Relaxed structures from a DFT study of randomly placed Si atoms on Nb sites in NbSi2 (P6222); 5.8 per 100 lattice sites, or 17% of the Nb sites

They can include metastable forms, forms that only their symmetry keeps from distorting, and reference structures, such as a clean host or a free molecule. Many lattices were held, and may come from another functional. Learned potentials proposed many of the starting structures, and made any amorphous part.

A periodic cell (52 Nb and 137 Si atoms), relaxed in PBEsol with the lattice free:
189
Lattice="-11.98 4.1233 -0.0669 2.3232 4.1241 -13.2162 -7.2218 -12.3623 -6.6511" pbc="T T T"
Nb -10.844 -6.183 -18.772
Si -13.207 -4.803 -18.811
Si -8.449 -4.705 -18.817
Si -15.659 -3.41 -18.823
Nb -6.081 -6.091 -18.735
Si -4.858 -2.057 -16.936
Si -9.774 -4.684 -16.679
Si -14.482 -1.285 -16.655
Nb -7.281 -8.255 -16.58
Si -9.679 -7.142 -16.614
Si -4.894 -7.077 -16.561
Si -12.174 -5.582 -16.628
Si -7.247 -5.226 -16.554
Si -4.853 -4.514 -16.578
Nb -14.442 -4.134 -16.612
Si -11.94 -3.078 -16.593
Si -7.336 -2.661 -16.573
Si -9.544 -1.418 -16.627
Si -12.011 -0.656 -16.603
Si -2.233 -2.919 -16.525
Si -7.11 0.263 -16.36
Si -8.628 -3.317 -14.569
Nb -8.526 -6.099 -14.486
Si -11.112 0.701 -14.465
Si -9.03 2.231 -14.476
Si -8.538 -8.871 -14.4
Si -10.843 -7.557 -14.398
Si -6.105 -7.491 -14.366
Nb -13.28 -6.176 -14.404
Nb -3.705 -6.106 -14.39
Si -15.712 -4.758 -14.425
Si -10.943 -4.708 -14.415
Si -13.264 -3.428 -14.396
Nb -10.906 -1.946 -14.417
Si -13.328 -0.596 -14.403
Si -8.609 -0.385 -14.429
Si -11.099 3.583 -14.395
Si -8.436 4.832 -14.376
Si -3.652 -3.438 -14.324
Si -5.836 -2.025 -14.302
Nb -1.327 -2.004 -14.282
Si -3.654 -0.606 -14.27
Si -1.299 0.712 -14.333
Nb -3.688 2.045 -14.29
Si -6.138 3.403 -14.272
Si -5.961 0.589 -14.233
Si -6.147 -5.052 -13.909
Si -8.437 -4.66 -12.314
Nb -8.408 -1.958 -12.265
Si -6.015 -8.883 -12.179
Si -10.577 -8.753 -12.199
Si -13.301 -7.496 -12.201
Si -8.437 -7.488 -12.233
Nb -15.644 -6.166 -12.225
Nb -10.852 -6.126 -12.224
Si -13.192 -4.746 -12.216
Si -15.636 -3.456 -12.24
Si -10.89 -3.381 -12.228
Nb -13.261 -2.024 -12.195
Si -10.793 -0.582 -12.215
Si -13.302 0.706 -12.169
Nb -10.812 2.121 -12.228
Si -8.38 3.419 -12.194
Si -10.892 4.818 -12.17
Nb -8.432 6.187 -12.164
Si -3.523 -4.703 -12.122
Si -6.102 -3.339 -12.121
Nb -3.671 -2.045 -12.075
Si -1.214 -0.626 -12.095
Si -3.684 0.666 -12.08
Si -8.415 0.792 -12.144
Nb -6.03 2.037 -12.08
Nb -1.258 2.075 -12.115
Si -3.582 3.463 -12.104
Si 1.193 3.492 -12.116
Si -6.084 4.776 -12.129
Si -1.276 4.804 -12.144
Si -5.979 -0.687 -12.021
Si -5.718 -6.162 -11.755
Nb -12.052 -8.305 -10.072
Nb -9.647 -4.092 -10.053
Si -9.639 -1.291 -10.05
Si -9.63 -9.552 -9.987
Nb -7.247 -8.195 -10.002
Si -14.43 -6.942 -10.017
Si -9.662 -6.909 -10.04
Si -16.828 -5.41 -10.045
Si -12.056 -5.426 -10.039
Si -7.294 -5.379 -10.019
Nb -14.465 -4.131 -10.002
Si -12.064 -2.8 -10.042
Si -14.444 -1.31 -9.958
Nb -12.048 0.015 -10.004
Si -9.662 1.331 -9.98
Si -12.033 2.809 -9.995
Nb -9.65 4.138 -9.984
Si -7.266 5.41 -9.952
Si -9.639 6.898 -9.98
Nb -4.868 -4.136 -9.921
Si -2.459 -2.797 -9.905
Si -7.278 -2.749 -9.913
Nb -7.266 0.011 -9.913
Nb -2.465 -0.017 -9.892
Si -4.866 1.293 -9.883
Si -0.063 1.326 -9.915
Si -2.465 2.721 -9.912
Si -7.277 2.79 -9.942
Nb -4.866 4.08 -9.922
Si -4.884 -1.34 -9.84
Si -4.829 -6.996 -9.729
Si -18.109 -6.394 -8.227
Si -10.813 -7.574 -7.862
Nb -8.521 -6.123 -7.87
Si -10.927 -4.752 -7.874
Nb -10.892 -2.037 -7.899
Nb -10.841 -10.299 -7.801
Si -13.277 -8.926 -7.817
Si -8.562 -8.834 -7.799
Si -15.475 -7.639 -7.782
Nb -13.243 -6.171 -7.846
Si -13.194 -3.433 -7.83
Si -8.582 -0.705 -7.756
Si -13.287 -0.616 -7.798
Si -10.818 0.686 -7.792
Nb -8.475 2.044 -7.771
Si -10.897 3.468 -7.786
Si -8.417 4.784 -7.773
Si -6.185 -4.794 -7.723
Si -15.608 -4.731 -7.707
Si -8.548 -3.359 -7.738
Si -3.643 -3.432 -7.719
Nb -1.264 -2.035 -7.721
Si -3.718 -0.631 -7.698
Si -1.192 0.665 -7.721
Si -6.108 0.76 -7.677
Nb -3.679 2.091 -7.68
Nb 1.136 2.087 -7.717
Si -6.147 3.427 -7.728
Si -6.176 -7.363 -7.64
Nb -3.669 -6.14 -7.64
Nb -6.158 -2.008 -7.596
Si -5.951 -9.253 -6.122
Nb -10.864 -6.147 -5.703
Si -10.762 -3.482 -5.701
Si -13.129 -7.578 -5.631
Si -8.482 -7.477 -5.646
Si -13.123 -4.725 -5.647
Nb -13.138 -2.014 -5.629
Si -10.701 -0.687 -5.625
Si -13.166 0.709 -5.569
Nb -10.806 2.047 -5.557
Nb -1.205 2.099 -5.557
Si -5.453 2.369 -5.555
Si -8.368 3.434 -5.569
Si -10.818 4.777 -5.603
Nb -15.523 -6.178 -5.53
Si -5.387 -6.019 -5.476
Si -8.466 -4.772 -5.526
Si -3.362 -4.656 -5.498
Si -15.351 -3.456 -5.486
Si -6.11 -3.55 -5.493
Nb -3.634 -2.036 -5.497
Si -1.17 -0.65 -5.512
Si -3.535 0.651 -5.522
Si -8.405 0.779 -5.505
Si -8.057 -1.772 -5.414
Si -5.844 -0.473 -5.439
Si -12.28 -3.006 -3.434
Si -14.385 -1.387 -3.381
Si -0.098 1.282 -3.439
Si -7.191 2.651 -3.4
Si -11.997 2.788 -3.373
Nb -4.832 -4.221 -3.335
Si -7.151 -2.877 -3.27
Si -2.423 -2.833 -3.304
Si -4.822 -1.383 -3.281
Nb -11.981 -0.072 -3.349
Nb -7.257 -0.094 -3.269
Nb -2.424 -0.015 -3.297
Si -9.616 1.289 -3.339
Si -4.866 1.282 -3.315
Nb -9.605 4.135 -3.344
Si -9.686 -1.432 -3.244
Si -10.825 3.411 -1.162
Nb -1.219 -2.02 -1.104
Si -3.666 -0.646 -1.095
Si -5.985 0.635 -1.092
Si -1.221 0.694 -1.081
Nb -8.414 2.03 -1.133

A periodic cell (52 Nb and 137 Si atoms), relaxed in PBEsol with the lattice free:
189
Lattice="-2.3946 4.1427 13.2371 11.9663 -4.1642 6.6241 7.1714 12.4527 -0.0099" pbc="T T T"
Si 1.187 0.764 1.103
Si 3.555 4.826 1.056
Si 6.006 8.948 1.056
Si 7.211 2.648 3.183
Si 2.437 5.514 3.228
Si 4.749 -1.356 3.273
Nb 2.388 0.021 3.291
Si 0.027 1.335 3.306
Si 4.76 1.313 3.271
Si 2.408 2.841 3.277
Nb 4.813 4.196 3.298
Si 7.25 5.596 3.312
Si 4.722 7.012 3.266
Nb 7.176 8.335 3.257
Si 4.736 9.638 3.277
Si 9.586 9.653 3.32
Si 7.188 11.139 3.284
Nb 7.147 -0.068 3.351
Si 9.397 6.819 3.449
Si 12.917 8.959 5.337
Si 8.363 3.402 5.36
Si 4.164 5.857 5.439
Nb 13.049 6.238 5.417
Si 3.579 9.077 5.45
Si 7.819 -1.718 5.492
Si 5.699 -0.53 5.505
Si 3.568 0.721 5.5
Si 8.426 0.716 5.524
Nb 1.221 2.113 5.48
Nb 5.983 2.093 5.482
Nb 10.742 2.07 5.459
Si 3.544 3.431 5.474
Si 13.042 3.491 5.457
Si 6.334 4.742 5.457
Si 1.118 4.794 5.534
Si 10.715 4.777 5.5
Si 10.611 7.644 5.515
Si 5.929 7.735 5.464
Si 8.368 8.961 5.485
Nb 5.941 10.413 5.477
Nb 10.704 10.411 5.531
Si 8.297 11.793 5.483
Si 6.039 13.136 5.471
Si 9.909 -3.127 5.624
Si 15.407 7.434 5.574
Si 8.267 5.08 7.15
Si 10.725 0.598 7.582
Nb 13.14 2.053 7.647
Si 13.06 4.811 7.638
Nb 5.91 6.242 7.628
Si 3.539 7.602 7.628
Si 8.343 7.583 7.605
Si 13.184 7.642 7.612
Si 18.23 7.805 7.633
Nb 13.203 10.406 7.644
Si 8.456 -0.651 7.705
Si 13.168 -0.704 7.671
Si 5.945 0.715 7.721
Nb 3.574 2.109 7.717
Nb 8.367 2.143 7.673
Si 10.842 3.412 7.667
Si 5.978 3.496 7.684
Si 15.524 3.527 7.673
Si 3.472 4.857 7.686
Nb 1.13 6.246 7.723
Nb 10.676 6.175 7.745
Si 5.887 8.968 7.679
Si 10.711 8.98 7.706
Si 15.526 9.122 7.66
Nb 3.522 10.389 7.684
Nb 8.33 10.417 7.702
Si 5.988 11.651 7.729
Si 10.784 11.839 7.695
Si 8.287 13.179 7.694
Si 5.448 14.065 7.697
Nb 10.763 -2.065 7.821
Si 1.251 3.515 7.751
Si 16.134 6.57 7.797
Si 9.211 4.325 9.236
Si 9.614 1.169 9.75
Si 7.091 2.852 9.814
Si 14.361 6.923 9.816
Nb 7.203 0.043 9.921
Nb 11.997 -0.019 9.884
Si 4.777 1.349 9.891
Si 12.127 2.649 9.935
Si 2.393 2.853 9.93
Nb 4.769 4.204 9.865
Nb 14.296 4.166 9.868
Si 2.362 5.528 9.891
Si 7.104 5.566 9.92
Si 12.04 5.584 9.862
Si 4.738 7.012 9.855
Si 9.534 7.073 9.927
Nb 2.345 8.344 9.863
Nb 11.97 8.338 9.873
Nb 16.755 8.268 9.88
Nb 7.154 8.351 9.874
Si 4.752 9.648 9.879
Si 9.561 9.664 9.883
Si 14.361 9.655 9.922
Si 11.976 11.148 9.869
Si 7.152 11.182 9.916
Nb 4.746 12.523 9.859
Nb 9.552 12.486 9.886
Si 7.137 13.896 9.895
Si 9.556 -1.338 9.966
Nb 0.003 4.19 10.042
Si 10.115 3.078 11.088
Nb 5.985 2.135 12.041
Si 10.627 5.169 12.001
Si 10.799 -0.891 12.1
Si 14.049 2.931 12.104
Si 3.611 3.474 12.088
Si 1.479 4.692 12.142
Si 5.887 5.008 12.134
Si -0.639 5.821 12.103
Nb 3.549 6.262 12.061
Nb 13.106 6.29 12.088
Si 15.449 7.643 12.074
Si 1.164 7.707 12.085
Si 5.857 7.696 12.065
Si 10.686 7.748 12.1
Si 3.589 9.009 12.076
Si 13.185 8.967 12.091
Si 8.385 9.084 12.085
Nb 5.946 10.416 12.078
Nb 10.757 10.432 12.079
Si 3.507 11.84 12.087
Si 8.317 11.833 12.117
Si 13.094 11.835 12.106
Si 6.028 13.112 12.113
Si 10.809 13.147 12.084
Nb 8.373 14.534 12.12
Si 8.302 0.747 12.226
Si -1.245 3.375 12.162
Nb 8.264 6.378 12.176
Nb 15.551 10.38 12.168
Si 8.105 3.694 12.283
Si 10.776 1.578 12.889
Si 13.113 4.786 14.2
Si 8.249 -0.526 14.339
Si 5.954 0.722 14.303
Nb 3.583 2.105 14.285
Si 1.263 3.492 14.344
Si 5.997 3.49 14.305
Si 10.904 3.637 14.314
Si 3.57 4.826 14.314
Nb 1.152 6.231 14.259
Nb 10.74 6.276 14.297
Si 6.395 6.673 14.301
Si 3.628 7.636 14.277
Si 13.108 7.608 14.31
Si 8.585 7.811 14.307
Si 15.246 8.87 14.321
Si 10.762 9.047 14.301
Si 5.91 9.13 14.317
Nb 3.564 10.405 14.309
Nb 13.106 10.388 14.292
Si 6.089 11.816 14.319
Si 10.779 11.871 14.308
Si 8.732 2.498 14.436
Si 8.276 4.973 14.368
Nb 8.409 10.445 14.363
Si 8.448 13.166 14.38
Nb 6.024 14.516 14.352
Si 10.654 -0.213 14.525
Si 7.131 2.631 16.357
Nb 7.165 8.254 16.423
Si 11.867 2.826 16.519
Nb 9.521 4.168 16.476
Si 11.957 5.476 16.46
Si 9.546 6.906 16.512
Si 14.313 6.99 16.518
Nb 11.928 8.286 16.518
Si 9.531 9.397 16.512
Si 11.977 11.082 16.505
Si 9.48 11.815 16.505
Si 11.887 13.752 16.525
Si 9.515 1.407 16.641
Si 7.09 5.387 16.568
Si 14.291 9.626 16.557
Si 16.728 11.138 16.633
Nb 14.286 12.398 16.555
Si 10.775 4.879 18.652
Nb 13.113 6.23 18.711
Si 9.253 2.903 18.751
Si 13.078 9.023 18.775
Nb 15.498 10.387 18.795

A periodic cell (52 Nb and 137 Si atoms), relaxed in PBEsol with the lattice free:
189
Lattice="-4.8935 0.0071 13.2477 11.8963 -4.0928 6.4965 7.2005 12.3902 -0.0448" pbc="T T T"
Si 1.149 0.787 1.117
Nb 3.618 2.122 1.105
Si 3.514 4.823 1.091
Si 6.05 8.946 1.114
Si 9.651 7.011 3.105
Nb 2.388 -0.041 3.232
Si 7.031 2.637 3.213
Si 9.519 9.563 3.228
Si 7.272 10.854 3.177
Si 4.757 -1.339 3.268
Si -0.048 1.318 3.306
Si 4.768 1.345 3.291
Si 2.337 2.792 3.294
Nb 4.78 4.141 3.262
Si 2.344 5.439 3.295
Si 7.204 5.373 3.334
Si 4.776 6.832 3.304
Si 4.795 9.312 3.32
Nb 7.221 8.142 3.379
Si 8.716 6.322 5.229
Nb 10.594 2.193 5.337
Nb 8.309 -2.018 5.379
Si 5.943 -0.581 5.407
Si 10.645 -0.601 5.403
Si 8.232 0.746 5.405
Si 13.021 3.513 5.377
Si 8.149 3.555 5.422
Si 10.743 4.873 5.351
Nb 13.095 6.248 5.399
Si 15.488 7.634 5.396
Si 10.781 7.708 5.416
Si 13.211 8.967 5.386
Nb 10.776 10.365 5.379
Si 1.138 -0.741 5.487
Si -1.322 0.669 5.464
Si 3.578 0.755 5.488
Nb 1.148 2.017 5.534
Nb 5.912 2.112 5.459
Si 3.517 3.41 5.452
Si 1.175 4.773 5.493
Si 5.915 4.813 5.51
Nb 3.499 6.162 5.504
Si 5.852 7.588 5.522
Si 3.574 8.88 5.523
Nb 5.924 10.319 5.487
Si 8.395 9.07 5.603
Si 11.206 6.477 7.51
Si 8.321 7.443 7.517
Nb 6.016 -2.031 7.616
Nb 10.712 -1.997 7.575
Si 3.73 -0.633 7.608
Si 8.35 -0.57 7.607
Si 13.137 -0.593 7.591
Si 5.847 0.702 7.612
Si 10.629 0.766 7.586
Nb 13.058 2.135 7.591
Nb 8.295 2.162 7.632
Si 10.716 3.548 7.634
Si 15.585 3.516 7.603
Si 13.127 4.809 7.584
Si 8.203 4.894 7.644
Nb 15.577 6.238 7.644
Si 17.95 7.639 7.601
Si 13.391 7.733 7.574
Si 15.656 9.014 7.622
Si 10.68 9.113 7.597
Nb -1.246 2.029 7.742
Si 0.98 3.508 7.673
Si 5.943 3.492 7.651
Si 3.473 4.78 7.709
Nb 1.116 6.174 7.699
Nb 5.854 6.198 7.708
Si 3.502 7.573 7.704
Si 5.686 8.854 7.717
Nb 3.494 10.318 7.696
Si 5.818 11.771 7.663
Si 1.116 0.494 7.794
Si 3.154 2.267 7.793
Si 7.799 10.199 7.816
Si 4.574 1.347 9.741
Si 9.548 6.846 9.748
Nb 11.939 8.229 9.73
Si 9.498 9.487 9.739
Si 7.2 -2.792 9.835
Si 9.458 -1.283 9.81
Si 2.637 -0.404 9.762
Nb 11.856 0.022 9.8
Nb 7.051 0.094 9.818
Si 9.474 1.337 9.817
Si 11.867 2.803 9.819
Nb 14.266 4.13 9.798
Si 7.195 5.521 9.83
Si 11.842 5.456 9.801
Si 14.245 6.882 9.802
Si 16.714 7.66 9.833
Nb 7.113 8.33 9.827
Si 4.898 -1.433 9.863
Si 7.139 2.844 9.866
Nb 9.473 4.142 9.869
Nb -0.136 4.153 9.92
Si 4.981 4.299 9.855
Si 2.241 5.377 9.894
Si 4.695 6.969 9.939
Si 4.667 9.592 9.933
Nb -2.494 0.01 9.972
Si -0.048 1.352 9.97
Si 2.232 2.879 9.967
Nb 2.321 8.155 9.978
Si 7.08 11.168 9.973
Nb 3.464 -1.983 11.998
Si 5.809 -0.589 12.033
Si 10.59 -0.629 12.021
Si 8.307 0.714 12.016
Si 3.397 0.779 11.996
Nb 10.653 2.097 12.021
Nb 5.791 2.158 12.009
Si 8.211 3.521 12.044
Si 12.99 3.497 12.003
Si 10.726 4.822 12.036
Nb 13.068 6.225 12.011
Nb 8.31 6.256 12.026
Si 10.631 7.643 11.976
Si 15.422 7.671 12.005
Si 13.112 8.967 11.976
Nb 8.255 -2.007 12.055
Si 1.108 -0.53 12.13
Si -1.252 0.749 12.14
Si -1.391 3.507 12.138
Si 3.46 3.658 12.083
Si 5.986 4.87 12.058
Si 2.962 6.269 12.086
Si 0.868 7.69 12.139
Si 5.905 7.669 12.053
Si 8.354 8.988 12.052
Nb 5.871 10.404 12.137
Si 3.414 11.704 12.116
Nb 1.101 2.172 12.163
Si 0.933 4.814 12.152
Si 3.478 9.07 12.212
Nb 5.845 -2.006 14.229
Si 8.269 -0.614 14.232
Si 3.541 -0.55 14.217
Si 10.538 0.703 14.213
Si 5.826 0.754 14.198
Nb 8.228 2.113 14.222
Si 10.682 3.507 14.215
Si 8.252 4.845 14.203
Si 12.994 4.811 14.23
Nb 10.681 6.236 14.209
Nb 5.939 6.298 14.216
Si 3.541 7.613 14.208
Si 13.095 7.643 14.188
Si 8.378 7.66 14.231
Si 5.967 8.942 14.247
Si 10.666 8.965 14.17
Si 8.159 -3.412 14.254
Si -0.965 -0.47 14.32
Nb 3.526 2.225 14.273
Si 1.158 3.565 14.322
Si 5.918 3.586 14.265
Nb 1.159 6.235 14.313
Nb 8.385 10.419 14.302
Si 4.139 10.716 14.286
Si 1.244 0.805 14.412
Si 3.639 4.978 14.372
Si 7.025 -2.801 16.442
Si 9.41 -1.297 16.426
Nb 6.985 0.033 16.434
Si 4.531 1.124 16.416
Si 9.387 1.362 16.427
Si 7.05 2.828 16.43
Si 11.787 2.812 16.416
Nb 9.413 4.152 16.426
Si 7.068 5.495 16.386
Si 11.828 5.453 16.42
Si 9.447 6.875 16.43
Si 14.206 6.948 16.393
Nb 11.848 8.247 16.398
Nb 7.089 8.308 16.448
Si 9.492 9.361 16.424
Si 4.742 -1.411 16.475
Si 2.337 -0.606 16.5
Si 4.497 3.644 16.489
Si 5.857 -3.414 18.64
Nb 8.206 -2.014 18.634
Si 8.217 0.716 18.635
Nb 10.539 2.137 18.639
Nb 12.995 6.226 18.596
Si 10.609 4.868 18.657
